Relaxed structures from a DFT study of CoH(PF3)4 adsorbed on Co/Si-terminated CoSi(100)

They can include metastable forms and reference structures, such as a clean host or a free molecule. Learned potentials proposed many of the starting structures, and made any amorphous part.

A slab (Co65F12HP4Si64), relaxed in rev-vdW-DF2 with the first 64 atoms held:
146
Lattice="12.4992 0 0 0 12.4992 0 0 0 27.5" pbc="T T F"
Co 0 2.219 6
Co 6.25 2.219 6
Co 3.125 5.344 6
Co 9.374 5.344 6
Co 0 8.469 6
Co 6.25 8.469 6
Co 3.125 11.594 6
Co 9.374 11.594 6
Si 0.983 0 6.055
Si 7.232 0 6.055
Si 4.107 3.125 6.055
Si 10.357 3.125 6.055
Si 0.983 6.25 6.055
Si 7.232 6.25 6.055
Si 4.107 9.374 6.055
Si 10.357 9.374 6.055
Si 4.687 0.58 6.874
Si 10.937 0.58 6.874
Co 2.468 1.562 6.929
Co 8.718 1.562 6.929
Si 1.562 3.704 6.874
Si 7.812 3.704 6.874
Co 5.593 4.687 6.929
Co 11.842 4.687 6.929
Si 4.687 6.829 6.874
Si 10.937 6.829 6.874
Co 2.468 7.812 6.929
Co 8.718 7.812 6.929
Si 1.562 9.954 6.874
Si 7.812 9.954 6.874
Co 5.593 10.937 6.929
Co 11.842 10.937 6.929
Co 4.687 2.468 8.21
Co 10.937 2.468 8.21
Co 1.562 5.593 8.21
Co 7.812 5.593 8.21
Co 4.687 8.718 8.21
Co 10.937 8.718 8.21
Co 1.562 11.842 8.21
Co 7.812 11.842 8.21
Si 0.58 1.562 8.264
Si 6.829 1.562 8.264
Si 3.704 4.687 8.264
Si 9.954 4.687 8.264
Si 0.58 7.812 8.264
Si 6.829 7.812 8.264
Si 3.704 10.937 8.264
Si 9.954 10.937 8.264
Co 5.344 0 9.138
Co 11.594 0 9.138
Si 3.125 0.983 9.084
Si 9.374 0.983 9.084
Co 2.219 3.125 9.138
Co 8.469 3.125 9.138
Si 0 4.107 9.084
Si 6.25 4.107 9.084
Co 5.344 6.25 9.138
Co 11.594 6.25 9.138
Si 3.125 7.232 9.084
Si 9.374 7.232 9.084
Co 2.219 9.374 9.138
Co 8.469 9.374 9.138
Si 0 10.357 9.084
Si 6.25 10.357 9.084
Co 0.013 2.216 10.427
Co 6.263 2.212 10.428
Co 3.137 5.341 10.427
Co 9.386 5.34 10.427
Co 0.013 8.465 10.427
Co 6.266 8.47 10.426
Co 3.144 11.594 10.431
Co 9.387 11.59 10.426
Si 7.234 0.001 10.491
Si 4.11 3.122 10.487
Si 10.358 3.124 10.491
Si 0.984 6.249 10.493
Si 7.233 6.248 10.492
Si 4.112 9.378 10.49
Si 10.359 9.372 10.492
Si 0.985 12.497 10.488
Si 4.71 0.568 11.324
Si 10.946 0.572 11.298
Co 2.485 1.538 11.305
Co 8.731 1.536 11.31
Si 1.569 3.698 11.3
Si 7.816 3.693 11.301
Co 5.608 4.661 11.309
Co 11.859 4.662 11.311
Si 4.695 6.821 11.303
Si 10.943 6.82 11.303
Co 2.486 7.789 11.314
Co 8.734 7.785 11.311
Si 1.57 9.944 11.303
Si 7.821 9.947 11.302
Co 5.607 10.934 11.323
Co 11.861 10.912 11.31
Co 4.728 2.479 12.604
Co 10.984 2.492 12.61
Co 1.61 5.615 12.613
Co 7.858 5.614 12.611
Co 4.735 8.741 12.601
Co 10.985 8.74 12.611
Co 1.611 11.866 12.605
Co 7.855 11.867 12.611
Si 0.607 1.546 12.837
Si 3.734 4.668 12.841
Si 9.98 4.668 12.841
Si 0.61 7.794 12.841
Si 6.858 7.794 12.842
Si 3.74 10.92 12.826
Si 9.982 10.919 12.834
Si 6.839 1.521 12.862
Si 3.209 0.937 13.444
Si 9.478 0.941 13.449
Co 2.213 3.072 13.401
Co 8.456 3.068 13.399
Co 5.339 6.197 13.408
Co 11.586 6.198 13.409
Co 2.213 9.325 13.411
Co 8.464 9.322 13.406
Co 11.588 12.449 13.406
Si 0.097 4.072 13.47
Si 6.345 4.065 13.461
Si 3.226 7.198 13.473
Si 9.472 7.196 13.472
Si 0.097 10.324 13.47
Si 6.35 10.313 13.465
Co 5.324 12.421 13.565
H 5.265 12.437 15.44
F 2.89 10.584 16.012
F 4.952 2.953 16.181
F 4.931 9.368 16.192
F 8.178 11.339 16.177
F 8.067 1.219 16.274
F 2.845 1.862 16.399
P 4.238 10.631 16.847
P 7.361 12.462 16.931
P 4.317 1.747 16.981
Co 5.289 12.411 17.089
F 3.686 9.895 18.137
F 4.042 2.532 18.331
F 8.213 12.445 18.269
P 5.272 12.323 19.182
F 5.913 11.078 19.898
F 3.89 12.334 19.933
F 5.988 0.956 20.004

A slab (Co65F12HP4Si64), relaxed in rev-vdW-DF2 with the first 64 atoms held:
146
Lattice="12.4992 0 0 0 12.4992 0 0 0 27.5" pbc="T T F"
Co 0 2.219 6
Co 6.25 2.219 6
Co 3.125 5.344 6
Co 9.374 5.344 6
Co 0 8.469 6
Co 6.25 8.469 6
Co 3.125 11.594 6
Co 9.374 11.594 6
Si 0.983 0 6.055
Si 7.232 0 6.055
Si 4.107 3.125 6.055
Si 10.357 3.125 6.055
Si 0.983 6.25 6.055
Si 7.232 6.25 6.055
Si 4.107 9.374 6.055
Si 10.357 9.374 6.055
Si 4.687 0.58 6.874
Si 10.937 0.58 6.874
Co 2.468 1.562 6.929
Co 8.718 1.562 6.929
Si 1.562 3.704 6.874
Si 7.812 3.704 6.874
Co 5.593 4.687 6.929
Co 11.842 4.687 6.929
Si 4.687 6.829 6.874
Si 10.937 6.829 6.874
Co 2.468 7.812 6.929
Co 8.718 7.812 6.929
Si 1.562 9.954 6.874
Si 7.812 9.954 6.874
Co 5.593 10.937 6.929
Co 11.842 10.937 6.929
Co 4.687 2.468 8.21
Co 10.937 2.468 8.21
Co 1.562 5.593 8.21
Co 7.812 5.593 8.21
Co 4.687 8.718 8.21
Co 10.937 8.718 8.21
Co 1.562 11.842 8.21
Co 7.812 11.842 8.21
Si 0.58 1.562 8.264
Si 6.829 1.562 8.264
Si 3.704 4.687 8.264
Si 9.954 4.687 8.264
Si 0.58 7.812 8.264
Si 6.829 7.812 8.264
Si 3.704 10.937 8.264
Si 9.954 10.937 8.264
Co 5.344 0 9.138
Co 11.594 0 9.138
Si 3.125 0.983 9.084
Si 9.374 0.983 9.084
Co 2.219 3.125 9.138
Co 8.469 3.125 9.138
Si 0 4.107 9.084
Si 6.25 4.107 9.084
Co 5.344 6.25 9.138
Co 11.594 6.25 9.138
Si 3.125 7.232 9.084
Si 9.374 7.232 9.084
Co 2.219 9.374 9.138
Co 8.469 9.374 9.138
Si 0 10.357 9.084
Si 6.25 10.357 9.084
Co 0.013 2.216 10.427
Co 6.262 2.217 10.427
Co 3.138 5.341 10.427
Co 9.389 5.341 10.426
Co 0.014 8.465 10.426
Co 6.262 8.466 10.427
Co 3.137 11.591 10.427
Co 9.387 11.591 10.426
Si 7.234 -0.001 10.492
Si 4.109 3.123 10.492
Si 10.359 3.122 10.491
Si 0.985 6.248 10.492
Si 7.234 6.249 10.489
Si 4.108 9.373 10.492
Si 10.359 9.373 10.49
Si 0.984 12.497 10.492
Si 4.694 0.571 11.304
Si 10.944 0.571 11.304
Co 2.486 1.537 11.313
Co 8.736 1.537 11.314
Si 1.571 3.696 11.303
Si 7.821 3.694 11.302
Co 5.609 4.663 11.314
Co 11.861 4.661 11.311
Si 4.694 6.821 11.306
Si 10.945 6.82 11.303
Co 2.485 7.787 11.313
Co 8.734 7.79 11.314
Si 1.569 9.945 11.304
Si 7.819 9.947 11.303
Co 5.609 10.913 11.311
Co 11.861 10.912 11.31
Co 4.735 2.49 12.612
Co 10.985 2.49 12.612
Co 1.61 5.616 12.613
Co 7.857 5.613 12.604
Co 4.733 8.741 12.611
Co 10.982 8.738 12.607
Co 1.609 11.864 12.613
Co 7.859 11.866 12.611
Si 0.609 1.542 12.839
Si 6.859 1.543 12.839
Si 3.733 4.67 12.839
Si 9.98 4.67 12.825
Si 0.606 7.794 12.842
Si 6.857 7.796 12.831
Si 3.733 10.919 12.84
Si 9.983 10.919 12.828
Co 2.213 3.074 13.409
Co 8.464 3.073 13.412
Co 5.338 6.198 13.413
Co 11.585 6.195 13.409
Co 2.21 9.324 13.411
Co 8.46 9.328 13.416
Co 5.337 12.449 13.411
Co 11.586 12.447 13.41
Si 3.222 0.946 13.474
Si 9.473 0.946 13.476
Si 0.1 4.067 13.468
Si 6.35 4.067 13.466
Si 3.22 7.199 13.473
Si 9.465 7.195 13.473
Si 0.095 10.319 13.473
Si 6.344 10.324 13.47
H 8.807 7.275 16.024
F 9.259 10.098 16.236
F 9.011 4.363 16.344
F 6.054 6.27 16.279
F 11.127 5.424 16.549
F 6.117 8.632 16.499
F 11.28 8.871 16.479
P 9.708 5.456 17.247
P 6.737 7.362 17.203
P 9.873 8.989 17.185
Co 8.774 7.277 17.539
F 5.721 7.275 18.412
F 10.307 9.941 18.37
F 10.059 4.525 18.476
P 8.766 7.312 19.617
F 8.024 6.169 20.399
F 10.139 7.264 20.383
F 8.134 8.547 20.356

A slab (Co65F12HP4Si64), relaxed in rev-vdW-DF2 with the first 64 atoms held:
146
Lattice="12.4992 0 0 0 12.4992 0 0 0 27.5" pbc="T T F"
Co 0 2.219 6
Co 6.25 2.219 6
Co 3.125 5.344 6
Co 9.374 5.344 6
Co 0 8.469 6
Co 6.25 8.469 6
Co 3.125 11.594 6
Co 9.374 11.594 6
Si 0.983 0 6.055
Si 7.232 0 6.055
Si 4.107 3.125 6.055
Si 10.357 3.125 6.055
Si 0.983 6.25 6.055
Si 7.232 6.25 6.055
Si 4.107 9.374 6.055
Si 10.357 9.374 6.055
Si 4.687 0.58 6.874
Si 10.937 0.58 6.874
Co 2.468 1.562 6.929
Co 8.718 1.562 6.929
Si 1.562 3.704 6.874
Si 7.812 3.704 6.874
Co 5.593 4.687 6.929
Co 11.842 4.687 6.929
Si 4.687 6.829 6.874
Si 10.937 6.829 6.874
Co 2.468 7.812 6.929
Co 8.718 7.812 6.929
Si 1.562 9.954 6.874
Si 7.812 9.954 6.874
Co 5.593 10.937 6.929
Co 11.842 10.937 6.929
Co 4.687 2.468 8.21
Co 10.937 2.468 8.21
Co 1.562 5.593 8.21
Co 7.812 5.593 8.21
Co 4.687 8.718 8.21
Co 10.937 8.718 8.21
Co 1.562 11.842 8.21
Co 7.812 11.842 8.21
Si 0.58 1.562 8.264
Si 6.829 1.562 8.264
Si 3.704 4.687 8.264
Si 9.954 4.687 8.264
Si 0.58 7.812 8.264
Si 6.829 7.812 8.264
Si 3.704 10.937 8.264
Si 9.954 10.937 8.264
Co 5.344 0 9.138
Co 11.594 0 9.138
Si 3.125 0.983 9.084
Si 9.374 0.983 9.084
Co 2.219 3.125 9.138
Co 8.469 3.125 9.138
Si 0 4.107 9.084
Si 6.25 4.107 9.084
Co 5.344 6.25 9.138
Co 11.594 6.25 9.138
Si 3.125 7.232 9.084
Si 9.374 7.232 9.084
Co 2.219 9.374 9.138
Co 8.469 9.374 9.138
Si 0 10.357 9.084
Si 6.25 10.357 9.084
Co 0.014 2.212 10.428
Co 6.263 2.216 10.427
Co 3.137 5.341 10.427
Co 9.387 5.341 10.426
Co 0.016 8.47 10.426
Co 6.262 8.465 10.427
Co 3.136 11.591 10.426
Co 9.393 11.595 10.431
Si 0.984 0.001 10.492
Si 7.234 0 10.489
Si 4.108 3.123 10.492
Si 10.36 3.121 10.487
Si 0.984 6.247 10.49
Si 7.234 6.249 10.493
Si 4.109 9.373 10.492
Si 10.36 9.378 10.489
Si 4.695 0.571 11.301
Si 10.957 0.569 11.326
Co 2.482 1.535 11.313
Co 8.736 1.539 11.308
Si 1.568 3.692 11.3
Si 7.818 3.697 11.302
Co 5.61 4.662 11.312
Co 11.857 4.662 11.305
Si 4.695 6.82 11.303
Si 10.945 6.821 11.301
Co 2.485 7.785 11.311
Co 8.736 7.788 11.313
Si 1.571 9.948 11.299
Si 7.819 9.944 11.303
Co 5.61 10.912 11.311
Co 11.854 10.935 11.321
Co 4.735 2.49 12.611
Co 10.981 2.481 12.605
Co 1.61 5.613 12.61
Co 7.859 5.615 12.612
Co 4.736 8.74 12.612
Co 10.983 8.741 12.602
Co 1.603 11.863 12.613
Co 7.861 11.867 12.603
Si 6.859 1.546 12.842
Si 3.732 4.667 12.841
Si 9.984 4.668 12.835
Si 0.608 7.792 12.838
Si 6.859 7.794 12.841
Si 3.731 10.92 12.841
Si 9.986 10.924 12.825
Si 0.592 1.519 12.867
Co 2.208 3.069 13.4
Co 8.462 3.075 13.408
Si 0.093 4.067 13.45
Co 5.336 6.199 13.409
Co 11.588 6.197 13.407
Co 2.212 9.322 13.401
Co 8.464 9.324 13.409
Co 5.338 12.45 13.408
Si 3.223 0.945 13.462
Si 9.459 0.95 13.458
Si 6.347 4.072 13.473
Si 3.224 7.195 13.47
Si 9.475 7.194 13.469
Si 0.088 10.309 13.454
Si 6.349 10.325 13.472
Co 11.571 12.422 13.566
H 11.511 12.401 15.454
F 9.779 9.92 16.016
F 10.261 2.71 16.208
F 8.5 11.922 16.17
F 2.058 12.165 16.183
F 0.144 2.746 16.277
F 1.056 10.019 16.452
P 9.772 11.271 16.847
P 11.442 1.964 16.95
P 0.881 11.497 16.998
Co 11.505 12.392 17.102
F 9.037 10.7 18.13
F 11.386 2.814 18.288
F 1.68 11.287 18.352
P 11.411 12.364 19.194
F 10.134 0.446 19.905
F 11.481 10.981 19.941
F 0.005 0.63 20.025

A slab (Co65F12HP4Si64), relaxed in rev-vdW-DF2 with the first 64 atoms held:
146
Lattice="12.4992 0 0 0 12.4992 0 0 0 27.5" pbc="T T F"
Co 0 2.219 6
Co 6.25 2.219 6
Co 3.125 5.344 6
Co 9.374 5.344 6
Co 0 8.469 6
Co 6.25 8.469 6
Co 3.125 11.594 6
Co 9.374 11.594 6
Si 0.983 0 6.055
Si 7.232 0 6.055
Si 4.107 3.125 6.055
Si 10.357 3.125 6.055
Si 0.983 6.25 6.055
Si 7.232 6.25 6.055
Si 4.107 9.374 6.055
Si 10.357 9.374 6.055
Si 4.687 0.58 6.874
Si 10.937 0.58 6.874
Co 2.468 1.562 6.929
Co 8.718 1.562 6.929
Si 1.562 3.704 6.874
Si 7.812 3.704 6.874
Co 5.593 4.687 6.929
Co 11.842 4.687 6.929
Si 4.687 6.829 6.874
Si 10.937 6.829 6.874
Co 2.468 7.812 6.929
Co 8.718 7.812 6.929
Si 1.562 9.954 6.874
Si 7.812 9.954 6.874
Co 5.593 10.937 6.929
Co 11.842 10.937 6.929
Co 4.687 2.468 8.21
Co 10.937 2.468 8.21
Co 1.562 5.593 8.21
Co 7.812 5.593 8.21
Co 4.687 8.718 8.21
Co 10.937 8.718 8.21
Co 1.562 11.842 8.21
Co 7.812 11.842 8.21
Si 0.58 1.562 8.264
Si 6.829 1.562 8.264
Si 3.704 4.687 8.264
Si 9.954 4.687 8.264
Si 0.58 7.812 8.264
Si 6.829 7.812 8.264
Si 3.704 10.937 8.264
Si 9.954 10.937 8.264
Co 5.344 0 9.138
Co 11.594 0 9.138
Si 3.125 0.983 9.084
Si 9.374 0.983 9.084
Co 2.219 3.125 9.138
Co 8.469 3.125 9.138
Si 0 4.107 9.084
Si 6.25 4.107 9.084
Co 5.344 6.25 9.138
Co 11.594 6.25 9.138
Si 3.125 7.232 9.084
Si 9.374 7.232 9.084
Co 2.219 9.374 9.138
Co 8.469 9.374 9.138
Si 0 10.357 9.084
Si 6.25 10.357 9.084
Co 0.013 2.216 10.427
Co 6.263 2.215 10.426
Co 3.137 5.341 10.427
Co 9.386 5.341 10.426
Co 0.013 8.466 10.427
Co 6.262 8.466 10.427
Co 3.139 11.592 10.428
Co 9.388 11.59 10.426
Si 0.985 0 10.492
Si 4.11 3.123 10.49
Si 10.358 3.123 10.491
Si 0.984 6.249 10.491
Si 7.234 6.248 10.492
Si 4.109 9.373 10.492
Si 10.359 9.373 10.492
Si 7.235 12.498 10.491
Si 4.697 0.57 11.306
Si 10.943 0.571 11.303
Co 2.485 1.542 11.317
Co 8.735 1.537 11.311
Si 1.569 3.698 11.305
Si 7.819 3.696 11.303
Co 5.611 4.662 11.309
Co 11.858 4.663 11.31
Si 4.694 6.821 11.303
Si 10.943 6.821 11.303
Co 2.485 7.787 11.313
Co 8.735 7.786 11.312
Si 1.57 9.945 11.303
Si 7.822 9.945 11.301
Co 5.61 10.912 11.313
Co 11.859 10.913 11.312
Co 4.733 2.489 12.607
Co 10.982 2.491 12.611
Co 1.607 5.616 12.611
Co 7.859 5.614 12.612
Co 4.734 8.739 12.612
Co 10.984 8.741 12.612
Co 1.609 11.864 12.609
Co 7.861 11.864 12.61
Si 0.607 1.547 12.833
Si 6.857 1.545 12.837
Si 3.732 4.67 12.826
Si 9.982 4.67 12.838
Si 0.609 7.795 12.84
Si 6.858 7.79 12.839
Si 3.731 10.919 12.836
Si 9.984 10.92 12.841
Co 2.21 3.079 13.419
Co 8.46 3.075 13.41
Co 5.335 6.197 13.409
Co 11.585 6.201 13.41
Co 2.212 9.324 13.411
Co 8.464 9.322 13.407
Co 5.341 12.444 13.413
Co 11.586 12.45 13.409
Si 3.219 0.946 13.475
Si 9.471 0.948 13.474
Si 0.089 4.075 13.469
Si 6.345 4.069 13.471
Si 3.221 7.195 13.476
Si 9.472 7.195 13.474
Si 0.098 10.321 13.47
Si 6.353 10.311 13.461
H 2.993 0.898 16.031
F 2.586 3.738 16.155
F 0.115 1.151 16.307
F 5.717 12.431 16.288
F 4.886 3.239 16.476
F 4.119 10.682 16.488
F 0.78 11.4 16.669
P 3.498 2.907 17.152
P 4.489 12.035 17.212
P 1.058 0.332 17.275
Co 3.015 0.939 17.546
F 3.565 3.979 18.312
F 5.321 11.418 18.407
F 0.069 0.237 18.506
P 3.057 0.993 19.624
F 4.389 1.41 20.347
F 2.071 1.951 20.385
F 2.763 12.172 20.427
